Relaxed structures from a DFT study of a single Ru adatom at an A step (with a square microfacet), with Cu in every third site of its edge, of Ru(0001)

They can include metastable forms and reference structures, such as a clean host or a free molecule. Learned potentials proposed many of the starting structures, and made any amorphous part.

A clean slab (CuRu107, net moment 0.4 μB), relaxed in r2SCAN+rVV10 with the first 54 atoms held:
108
Lattice="8.0898 0 0 0 19.1606 0 0 0 24.5" pbc="T T F"
Ru 0 9.274 2
Ru 2.697 9.274 2
Ru 5.393 9.274 2
Ru 1.348 0.453 2.173
Ru 4.045 0.453 2.173
Ru 6.742 0.453 2.173
Ru 1.348 11.552 2.518
Ru 4.045 11.552 2.518
Ru 6.742 11.552 2.518
Ru 0 2.73 2.691
Ru 2.697 2.73 2.691
Ru 5.393 2.73 2.691
Ru 0 13.829 3.037
Ru 2.697 13.829 3.037
Ru 5.393 13.829 3.037
Ru 1.348 5.007 3.21
Ru 4.045 5.007 3.21
Ru 6.742 5.007 3.21
Ru 1.348 16.106 3.555
Ru 4.045 16.106 3.555
Ru 6.742 16.106 3.555
Ru 0 7.284 3.728
Ru 2.697 7.284 3.728
Ru 5.393 7.284 3.728
Ru 0 18.383 4.073
Ru 2.697 18.383 4.073
Ru 5.393 18.383 4.073
Ru 1.348 9.561 4.246
Ru 4.045 9.561 4.246
Ru 6.742 9.561 4.246
Ru 1.348 1.499 4.592
Ru 4.045 1.499 4.592
Ru 6.742 1.499 4.592
Ru 0 11.838 4.765
Ru 2.697 11.838 4.765
Ru 5.393 11.838 4.765
Ru 0 3.776 5.11
Ru 2.697 3.776 5.11
Ru 5.393 3.776 5.11
Ru 1.348 14.116 5.283
Ru 4.045 14.116 5.283
Ru 6.742 14.116 5.283
Ru 1.348 6.053 5.629
Ru 4.045 6.053 5.629
Ru 6.742 6.053 5.629
Ru 0 16.393 5.801
Ru 2.697 16.393 5.801
Ru 5.393 16.393 5.801
Ru 0 8.33 6.147
Ru 2.697 8.33 6.147
Ru 5.393 8.33 6.147
Ru 1.348 18.67 6.32
Ru 4.045 18.67 6.32
Ru 6.742 18.67 6.32
Ru 1.348 10.618 6.662
Ru 4.045 10.617 6.662
Ru 6.742 10.618 6.661
Ru 5.394 1.806 6.836
Ru 8.088 1.806 6.835
Ru 2.696 1.803 6.851
Ru 0.001 12.896 7.182
Ru 2.696 12.896 7.179
Ru 5.393 12.896 7.182
Ru 1.346 4.07 7.356
Ru 4.048 4.07 7.356
Ru 6.742 4.062 7.355
Ru 1.348 15.169 7.709
Ru 4.045 15.169 7.709
Ru 6.741 15.175 7.715
Ru 0.002 6.343 7.88
Ru 2.696 6.341 7.882
Ru 5.391 6.343 7.881
Ru 0.001 17.435 8.202
Ru 2.697 17.445 8.2
Ru 5.392 17.435 8.201
Ru 1.348 8.614 8.388
Ru 4.045 8.614 8.388
Ru 6.742 8.614 8.388
Ru 1.361 0.579 8.716
Ru 4.032 0.579 8.716
Ru 6.742 0.555 8.716
Ru 0.001 10.936 8.941
Ru 2.697 10.93 8.937
Ru 5.391 10.935 8.94
Ru 2.696 2.87 9.237
Ru 0.002 2.875 9.26
Ru 5.391 2.876 9.261
Ru 1.351 13.19 9.365
Ru 4.043 13.191 9.365
Ru 6.742 13.169 9.361
Ru 1.343 5.113 9.707
Ru 4.05 5.113 9.706
Ru 6.741 5.108 9.703
Ru 2.697 15.447 9.875
Ru 0.013 15.478 9.873
Ru 5.381 15.479 9.873
Ru 0.002 7.429 10.21
Ru 2.697 7.431 10.213
Ru 5.391 7.429 10.209
Ru 1.322 17.727 10.372
Ru 4.071 17.726 10.372
Ru 6.741 17.767 10.371
Ru 1.349 9.586 10.686
Ru 4.044 9.587 10.686
Ru 6.742 9.587 10.687
Ru 5.409 0.761 10.839
Ru 8.074 0.759 10.84
Cu 2.697 0.741 10.886

A clean slab (CuRu107), relaxed in PBEsol with the first 54 atoms held:
108
Lattice="8.0733 0 0 0 19.1215 0 0 0 24.45" pbc="T T F"
Ru 0 9.256 1.996
Ru 2.691 9.256 1.996
Ru 5.382 9.256 1.996
Ru 1.345 0.452 2.168
Ru 4.036 0.452 2.168
Ru 6.728 0.452 2.168
Ru 1.345 11.528 2.513
Ru 4.036 11.528 2.513
Ru 6.728 11.528 2.513
Ru 0 2.725 2.686
Ru 2.691 2.725 2.686
Ru 5.382 2.725 2.686
Ru 0 13.8 3.03
Ru 2.691 13.8 3.03
Ru 5.382 13.8 3.03
Ru 1.345 4.997 3.203
Ru 4.036 4.997 3.203
Ru 6.728 4.997 3.203
Ru 1.345 16.073 3.548
Ru 4.036 16.073 3.548
Ru 6.728 16.073 3.548
Ru 0 7.269 3.72
Ru 2.691 7.269 3.72
Ru 5.382 7.269 3.72
Ru 0 18.345 4.065
Ru 2.691 18.345 4.065
Ru 5.382 18.345 4.065
Ru 1.345 9.542 4.238
Ru 4.036 9.542 4.238
Ru 6.728 9.542 4.238
Ru 1.345 1.496 4.582
Ru 4.036 1.496 4.582
Ru 6.728 1.496 4.582
Ru 0 11.814 4.755
Ru 2.691 11.814 4.755
Ru 5.382 11.814 4.755
Ru 0 3.769 5.1
Ru 2.691 3.769 5.1
Ru 5.382 3.769 5.1
Ru 1.345 14.087 5.272
Ru 4.036 14.087 5.272
Ru 6.728 14.087 5.272
Ru 1.345 6.041 5.617
Ru 4.036 6.041 5.617
Ru 6.728 6.041 5.617
Ru 0 16.359 5.79
Ru 2.691 16.359 5.79
Ru 5.382 16.359 5.79
Ru 0 8.313 6.135
Ru 2.691 8.313 6.135
Ru 5.382 8.313 6.135
Ru 1.345 18.632 6.307
Ru 4.036 18.632 6.307
Ru 6.728 18.632 6.307
Ru 1.345 10.595 6.648
Ru 4.037 10.595 6.648
Ru 6.728 10.596 6.648
Ru 2.691 1.798 6.838
Ru 5.383 1.801 6.822
Ru 8.072 1.801 6.822
Ru 0.001 12.869 7.169
Ru 2.691 12.867 7.167
Ru 5.381 12.869 7.169
Ru 1.343 4.06 7.343
Ru 4.039 4.06 7.343
Ru 6.728 4.053 7.343
Ru 1.346 15.136 7.694
Ru 4.036 15.136 7.694
Ru 6.728 15.141 7.698
Ru 0.001 6.327 7.866
Ru 2.691 6.326 7.869
Ru 5.38 6.327 7.866
Ru 0.002 17.398 8.185
Ru 2.691 17.41 8.185
Ru 5.38 17.398 8.185
Ru 1.345 8.595 8.372
Ru 4.036 8.595 8.372
Ru 6.728 8.596 8.372
Ru 1.357 0.576 8.7
Ru 4.025 0.576 8.7
Ru 6.728 0.553 8.696
Ru 0.001 10.911 8.923
Ru 2.691 10.905 8.919
Ru 5.381 10.911 8.923
Ru 0.002 2.864 9.246
Ru 2.691 2.861 9.222
Ru 5.38 2.864 9.246
Ru 6.728 13.145 9.347
Ru 1.348 13.166 9.351
Ru 4.034 13.166 9.351
Ru 1.341 5.103 9.69
Ru 4.041 5.103 9.69
Ru 6.728 5.099 9.687
Ru 0.011 15.443 9.855
Ru 2.691 15.416 9.857
Ru 5.37 15.443 9.855
Ru 0.002 7.408 10.191
Ru 2.691 7.409 10.194
Ru 5.38 7.408 10.191
Ru 6.728 17.727 10.35
Ru 1.317 17.688 10.352
Ru 4.064 17.688 10.352
Ru 1.346 9.563 10.665
Ru 4.036 9.563 10.665
Ru 6.728 9.563 10.666
Ru 5.406 0.751 10.815
Ru 8.049 0.751 10.815
Cu 2.691 0.733 10.864

A clean slab (CuRu107), relaxed in RPBE with the first 54 atoms held:
108
Lattice="8.2032 0 0 0 19.4292 0 0 0 24.8435" pbc="T T F"
Ru 0 9.405 2.028
Ru 2.734 9.405 2.028
Ru 5.469 9.405 2.028
Ru 1.367 0.46 2.203
Ru 4.102 0.46 2.203
Ru 6.836 0.46 2.203
Ru 1.367 11.714 2.554
Ru 4.102 11.714 2.554
Ru 6.836 11.714 2.554
Ru 0 2.769 2.729
Ru 2.734 2.769 2.729
Ru 5.469 2.769 2.729
Ru 0 14.023 3.079
Ru 2.734 14.023 3.079
Ru 5.469 14.023 3.079
Ru 1.367 5.077 3.255
Ru 4.102 5.077 3.255
Ru 6.836 5.077 3.255
Ru 1.367 16.331 3.605
Ru 4.102 16.331 3.605
Ru 6.836 16.331 3.605
Ru 0 7.386 3.78
Ru 2.734 7.386 3.78
Ru 5.469 7.386 3.78
Ru 0 18.64 4.131
Ru 2.734 18.64 4.131
Ru 5.469 18.64 4.131
Ru 1.367 9.695 4.306
Ru 4.102 9.695 4.306
Ru 6.836 9.695 4.306
Ru 1.367 1.52 4.656
Ru 4.102 1.52 4.656
Ru 6.836 1.52 4.656
Ru 0 12.005 4.832
Ru 2.734 12.005 4.832
Ru 5.469 12.005 4.832
Ru 0 3.829 5.182
Ru 2.734 3.829 5.182
Ru 5.469 3.829 5.182
Ru 1.367 14.313 5.357
Ru 4.102 14.313 5.357
Ru 6.836 14.313 5.357
Ru 1.367 6.138 5.707
Ru 4.102 6.138 5.707
Ru 6.836 6.138 5.707
Ru 0 16.622 5.883
Ru 2.734 16.622 5.883
Ru 5.469 16.622 5.883
Ru 0 8.447 6.233
Ru 2.734 8.447 6.233
Ru 5.469 8.447 6.233
Ru 1.367 18.931 6.408
Ru 4.102 18.931 6.408
Ru 6.836 18.931 6.408
Ru 1.367 10.766 6.752
Ru 4.102 10.766 6.752
Ru 6.836 10.767 6.752
Ru 0 1.83 6.93
Ru 2.734 1.826 6.947
Ru 5.469 1.83 6.93
Ru 0.001 13.076 7.283
Ru 2.734 13.075 7.28
Ru 5.468 13.076 7.283
Ru 1.364 4.128 7.458
Ru 4.105 4.128 7.458
Ru 6.836 4.119 7.459
Ru 1.368 15.381 7.817
Ru 4.101 15.381 7.817
Ru 6.836 15.387 7.821
Ru 0.002 6.431 7.991
Ru 2.734 6.429 7.994
Ru 5.467 6.431 7.991
Ru 0.002 17.678 8.314
Ru 2.734 17.69 8.316
Ru 5.467 17.678 8.314
Ru 1.367 8.734 8.506
Ru 4.102 8.734 8.506
Ru 6.836 8.734 8.506
Ru 1.38 0.589 8.842
Ru 4.089 0.589 8.842
Ru 6.836 0.563 8.836
Ru 0.002 11.088 9.064
Ru 2.734 11.081 9.058
Ru 5.467 11.088 9.064
Ru 0.002 2.912 9.385
Ru 2.734 2.912 9.358
Ru 5.466 2.912 9.385
Ru 1.37 13.377 9.492
Ru 4.099 13.377 9.492
Ru 6.836 13.355 9.488
Ru 1.361 5.185 9.839
Ru 4.108 5.185 9.839
Ru 6.836 5.18 9.836
Ru 0.013 15.695 10.008
Ru 2.734 15.665 10.011
Ru 5.456 15.695 10.008
Ru 0.002 7.532 10.351
Ru 2.734 7.534 10.354
Ru 5.467 7.532 10.351
Ru 1.336 17.971 10.514
Ru 4.133 17.971 10.514
Ru 6.836 18.014 10.509
Ru 1.367 9.718 10.835
Ru 4.101 9.718 10.835
Ru 6.836 9.718 10.836
Ru 5.498 0.761 10.993
Ru 8.174 0.761 10.993
Cu 2.734 0.756 11.072
